Relaxed surfaces of Zr27O11 (P321)

Miller indices refer to the conventional cell with roughly a = 5.6 Å, c = 23.9 Å. A slab's termination, or an adsorbate's site, needn't be the most stable one. Unless it was free, the lattice is the bulk crystal's, which may come from another functional.

A (11-26) slab (55 O and 135 Zr atoms), relaxed in r2SCAN with the first 62 atoms held:
190
Lattice="9.7132 0 0 0 29.1916 0 0 0 25.8269" pbc="T T F"
Zr 6.469 17.191 11.238
Zr 3.201 13.982 11.318
Zr 6.515 13.986 11.314
Zr 9.71 14.022 11.262
O 1.619 15.598 11.283
Zr 0.021 17.177 11.259
Zr 3.223 17.17 11.268
O 1.619 5.966 11.353
Zr 0.003 23.943 11.396
Zr 3.198 23.906 11.448
O 1.619 25.509 11.411
Zr 0.039 27.132 11.38
Zr 3.241 27.09 11.439
Zr 6.434 27.129 11.385
Zr 6.512 23.903 11.453
Zr 1.617 0.639 12.117
O 3.238 2.218 12.141
Zr 1.656 3.835 12.111
Zr 8.057 3.835 12.111
O 3.238 11.866 12.083
Zr 4.82 0.6 12.173
Zr 8.133 0.602 12.17
Zr 4.857 3.798 12.164
O 3.238 21.778 12.211
Zr 3.24 6.518 12.833
Zr 3.279 9.732 12.84
Zr 9.675 9.735 12.836
Zr 0.037 6.479 12.888
Zr 6.436 6.482 12.885
O 4.857 8.105 12.862
Zr 6.472 9.693 12.895
O 1.619 17.89 12.9
O 4.857 17.88 12.893
O 8.094 17.869 12.885
O 4.857 27.655 12.924
Zr 6.49 19.648 13.016
Zr 3.244 19.669 12.986
Zr 9.692 19.655 13.007
Zr 1.612 15.575 13.53
O 6.475 4.35 13.645
Zr 1.659 12.37 13.605
Zr 4.853 12.406 13.553
Zr 8.058 12.366 13.61
O 6.475 13.982 13.575
Zr 4.878 15.561 13.551
Zr 8.08 15.554 13.56
Zr 1.656 22.287 13.744
Zr 4.86 22.327 13.688
Zr 8.054 22.29 13.739
O 6.475 23.893 13.703
Zr 1.577 25.513 13.676
Zr 4.895 25.516 13.672
Zr 8.097 25.474 13.731
O 8.094 0.602 14.432
Zr 3.2 2.219 14.403
Zr 6.513 2.219 14.403
O 8.094 10.25 14.374
Zr 6.473 28.214 14.409
Zr 0 2.182 14.456
O 8.094 20.162 14.502
Zr 3.277 28.177 14.461
Zr 9.676 28.175 14.464
O 3.297 5.511 7.399
Zr 4.916 6.997 7.637
Zr 8.151 7.06 7.629
Zr 4.785 3.789 7.684
Zr 8.098 3.924 7.696
Zr 1.657 7.068 7.669
O 3.228 15.028 7.713
Zr 1.656 3.952 7.78
O 3.248 24.728 7.925
O 4.885 11.368 8.096
Zr 3.376 13.053 8.237
Zr 0.001 9.704 8.29
Zr 6.403 9.711 8.305
O 4.854 1.798 8.421
Zr 3.304 9.7 8.379
Zr 0.017 12.947 8.396
Zr 6.481 12.925 8.398
Zr 3.265 22.756 8.402
O 1.613 21.032 8.54
O 4.901 21.039 8.588
O 8.095 21.02 8.591
Zr 6.435 22.548 8.626
Zr 0.045 22.514 8.651
Zr 4.842 15.764 8.806
O 6.546 17.37 8.831
Zr 1.669 18.907 8.905
O 6.513 27.156 8.938
Zr 1.692 15.662 8.986
Zr 4.855 25.564 8.981
Zr 5.017 28.907 9.048
O 6.49 7.594 9.052
Zr 8.039 15.636 9.054
Zr 4.841 18.837 9.111
Zr 1.681 25.457 9.12
Zr 8.168 18.827 9.154
Zr 7.993 25.467 9.168
Zr 8.098 28.689 9.228
Zr 1.74 28.739 9.283
Zr 6.52 2.222 9.774
Zr 6.502 5.448 9.828
Zr 3.215 5.541 9.813
O 8.074 13.529 9.782
Zr 3.267 2.223 9.864
Zr 9.685 2.23 9.869
O 8.1 3.846 9.894
Zr 0.006 5.417 9.873
O 8.09 23.36 9.884
Zr 8.098 8.154 10.525
Zr 4.831 11.333 10.526
Zr 8.126 11.341 10.525
O 9.712 0.077 10.588
Zr 1.563 8.115 10.602
Zr 4.931 8.117 10.59
O 0.012 9.731 10.558
Zr 1.597 11.345 10.567
O 3.303 19.434 10.658
O 6.496 19.457 10.667
O 9.646 19.475 10.712
Zr 1.632 21.187 10.8
Zr 4.841 21.243 10.798
Zr 8.079 21.248 10.827
Zr 4.794 8.117 15.136
Zr 8.154 8.117 15.135
Zr 1.592 4.89 15.214
Zr 4.892 4.892 15.207
Zr 8.118 4.881 15.172
O 9.707 6.503 15.172
Zr 1.624 8.083 15.215
O 3.229 16.281 15.168
O 6.5 16.332 15.177
O 9.676 16.295 15.203
Zr 1.628 18.038 15.262
Zr 4.805 18.051 15.265
Zr 8.14 18.057 15.255
O 9.707 26.03 15.251
O 1.607 12.393 15.824
Zr 0.021 14.002 15.765
Zr 3.211 13.986 15.752
Zr 6.451 14.02 15.769
O 1.646 2.705 15.94
Zr 6.532 10.715 15.911
Zr 3.191 10.788 15.917
Zr 9.707 10.798 15.886
Zr 9.698 20.739 15.972
O 1.6 22.278 15.954
Zr 6.458 23.847 15.984
Zr 0.013 23.881 15.986
Zr 6.466 20.556 16.066
Zr 3.207 20.687 16.067
Zr 3.2 23.87 16.09
Zr 1.617 26.575 16.61
Zr 7.967 26.561 16.557
Zr 1.714 0.588 16.659
Zr 8.02 0.602 16.712
O 3.253 8.655 16.691
O 3.193 18.529 16.804
Zr 4.7 26.353 16.802
Zr 4.86 0.443 16.875
O 3.197 28.09 16.9
O 8.046 14.644 17.215
Zr 3.233 3.31 17.334
Zr 9.69 3.269 17.31
O 1.673 14.647 17.324
O 4.802 14.664 17.283
Zr 0.01 6.533 17.438
Zr 3.324 6.539 17.422
Zr 6.423 6.544 17.37
O 4.875 24.279 17.436
Zr 6.322 3.18 17.498
Zr 3.252 16.416 17.459
Zr 9.671 16.358 17.522
Zr 6.416 16.482 17.486
O 4.827 4.873 17.641
Zr 4.902 12.51 17.92
Zr 8.034 12.521 17.929
O 6.473 1.183 17.979
Zr 1.592 12.563 18.026
Zr 1.58 9.189 18.101
Zr 8.076 9.235 18.051
Zr 4.839 9.288 18.079
Zr 1.413 19.017 18.125
Zr 8.07 22.069 18.107
Zr 4.764 19.046 18.242
Zr 1.588 22.173 18.165
Zr 4.944 22.286 18.188
O 6.454 10.85 18.296
Zr 7.986 18.918 18.261
O 6.394 20.53 18.457

A (11-26) slab (55 O and 135 Zr atoms), relaxed in r2SCAN with the first 61 atoms held:
190
Lattice="9.7132 0 0 0 29.1916 0 0 0 25.8353" pbc="T T F"
O 3.238 11.866 11.333
Zr 1.617 0.639 11.368
Zr 4.82 0.6 11.423
Zr 8.133 0.602 11.42
O 3.238 2.218 11.391
Zr 1.656 3.835 11.361
Zr 4.857 3.798 11.415
Zr 8.057 3.835 11.361
O 3.238 21.778 11.461
Zr 0.037 6.479 12.138
Zr 3.24 6.518 12.083
Zr 6.436 6.482 12.135
O 4.857 8.105 12.112
Zr 3.279 9.732 12.09
Zr 6.472 9.693 12.145
Zr 9.675 9.735 12.086
O 4.857 17.88 12.143
O 8.094 17.869 12.136
O 1.619 17.89 12.15
Zr 3.244 19.669 12.236
O 4.857 27.655 12.174
Zr 6.49 19.648 12.266
Zr 9.692 19.655 12.257
Zr 4.853 12.406 12.804
O 6.475 13.982 12.825
Zr 1.612 15.575 12.78
Zr 4.878 15.561 12.801
Zr 8.08 15.554 12.81
O 6.475 4.35 12.895
Zr 1.659 12.37 12.856
Zr 8.058 12.366 12.86
Zr 4.86 22.327 12.938
Zr 1.577 25.513 12.926
Zr 4.895 25.516 12.922
Zr 1.656 22.287 12.994
Zr 8.054 22.29 12.99
O 6.475 23.893 12.953
Zr 8.097 25.474 12.981
O 8.094 10.25 13.625
O 8.094 0.602 13.682
Zr 0 2.182 13.706
Zr 3.2 2.219 13.653
Zr 6.513 2.219 13.653
Zr 3.277 28.177 13.711
Zr 6.473 28.214 13.659
Zr 9.676 28.175 13.714
O 8.094 20.162 13.752
Zr 1.58 4.866 14.427
Zr 4.894 4.863 14.43
Zr 8.096 4.902 14.374
O 0 6.489 14.403
Zr 1.616 8.077 14.436
Zr 4.818 8.119 14.377
Zr 8.136 8.116 14.382
O 0 16.264 14.434
O 3.238 16.253 14.427
O 6.475 16.274 14.442
Zr 4.835 18.039 14.548
Zr 8.101 18.053 14.527
O 0 26.039 14.466
Zr 1.634 18.032 14.557
O 4.913 11.404 7.372
Zr 6.401 9.688 7.65
Zr 6.518 12.906 7.613
Zr 0.047 12.963 7.595
Zr 3.271 12.962 7.628
Zr 0.008 9.803 7.672
O 4.86 1.619 7.848
Zr 3.267 9.843 7.752
O 1.582 21.028 7.778
O 8.069 21.032 7.838
O 4.897 21.095 7.836
Zr 3.229 22.501 7.763
Zr 6.464 22.589 7.845
Zr 0.001 22.515 7.871
O 6.516 17.346 8.08
Zr 1.664 18.865 8.142
Zr 1.646 15.634 8.234
O 6.51 27.109 8.155
Zr 4.871 15.609 8.309
Zr 8.039 15.622 8.252
Zr 5.019 28.804 8.322
O 6.467 7.708 8.389
Zr 4.818 18.761 8.35
Zr 8.146 18.828 8.375
Zr 1.628 25.431 8.358
Zr 4.904 25.419 8.411
Zr 8.005 25.444 8.38
Zr 1.641 28.73 8.515
Zr 8.105 28.678 8.477
Zr 6.472 2.357 8.947
O 8.138 3.907 8.923
Zr 6.639 5.638 9.022
O 8.104 13.511 9.019
Zr 3.314 2.205 9.108
O 8.103 23.353 9.146
Zr 9.619 2.217 9.163
Zr 0.008 5.426 9.201
Zr 3.348 5.453 9.251
Zr 8.14 8.119 9.75
Zr 1.592 8.133 9.839
Zr 4.881 8.124 9.836
Zr 1.618 11.327 9.842
Zr 4.833 11.431 9.786
Zr 8.117 11.357 9.798
O 9.684 0.097 9.883
O 0.002 9.746 9.87
O 3.338 19.44 9.921
O 6.476 19.473 9.91
O 9.621 19.481 9.958
Zr 1.615 21.152 10.063
Zr 4.853 21.23 10.054
Zr 8.07 21.249 10.072
Zr 6.54 14.017 10.546
Zr 9.71 14.056 10.484
O 1.632 15.613 10.495
Zr 0.028 17.196 10.505
Zr 3.225 17.199 10.528
Zr 6.488 17.196 10.481
O 1.621 5.978 10.566
Zr 3.185 14.004 10.569
Zr 0.025 23.926 10.605
Zr 3.195 23.874 10.627
O 1.635 25.489 10.628
Zr 0.032 27.1 10.589
Zr 3.218 27.103 10.633
Zr 6.437 27.103 10.593
Zr 6.529 23.916 10.688
Zr 0.022 13.971 15.004
Zr 3.219 13.993 14.991
Zr 6.457 14.004 15.008
Zr 3.202 10.782 15.138
O 1.623 12.394 15.067
O 1.614 2.724 15.23
Zr 0.007 10.807 15.171
Zr 6.522 10.773 15.156
Zr 0.046 23.884 15.225
Zr 6.41 23.852 15.226
Zr 6.496 20.647 15.319
Zr 0.014 20.688 15.258
Zr 3.195 20.679 15.33
O 1.601 22.272 15.258
Zr 3.238 23.83 15.308
O 3.262 8.63 15.924
Zr 1.611 26.578 15.948
O 3.231 28.147 15.93
Zr 1.641 0.57 15.95
Zr 4.81 0.576 16.048
Zr 8.066 0.583 15.96
Zr 4.834 26.54 15.987
Zr 8.113 26.476 16.003
O 3.226 18.501 16.054
Zr 9.587 3.261 16.533
O 8.095 14.545 16.454
O 1.604 14.692 16.516
O 4.843 14.702 16.485
Zr 3.227 3.292 16.587
Zr 3.329 6.514 16.637
Zr 9.628 6.51 16.685
Zr 3.223 16.373 16.741
Zr 6.305 3.068 16.777
Zr 6.468 6.348 16.837
Zr 6.483 16.39 16.833
Zr 9.653 16.388 16.798
O 4.854 24.386 16.765
O 4.802 4.81 16.87
Zr 8.007 12.473 17.183
Zr 4.874 12.551 17.192
Zr 1.581 9.232 17.27
Zr 4.828 9.3 17.314
Zr 1.69 12.538 17.268
O 6.48 0.998 17.408
Zr 7.902 9.11 17.446
Zr 1.517 19.003 17.413
Zr 4.847 19.018 17.43
Zr 8.063 22.244 17.446
Zr 1.612 22.278 17.529
Zr 4.935 22.262 17.508
O 6.44 10.856 17.561
Zr 7.972 18.875 17.637
O 6.442 20.558 17.712
O 8.074 7.109 17.932
O 8.092 16.86 18.094
Zr 9.675 28.032 18.054
Zr 3.238 28.061 18.126
Zr 6.542 28.2 18.142
Zr 3.194 24.935 18.194
Zr 9.674 24.934 18.157
Zr 6.419 24.994 18.173
O 8.028 26.481 18.424
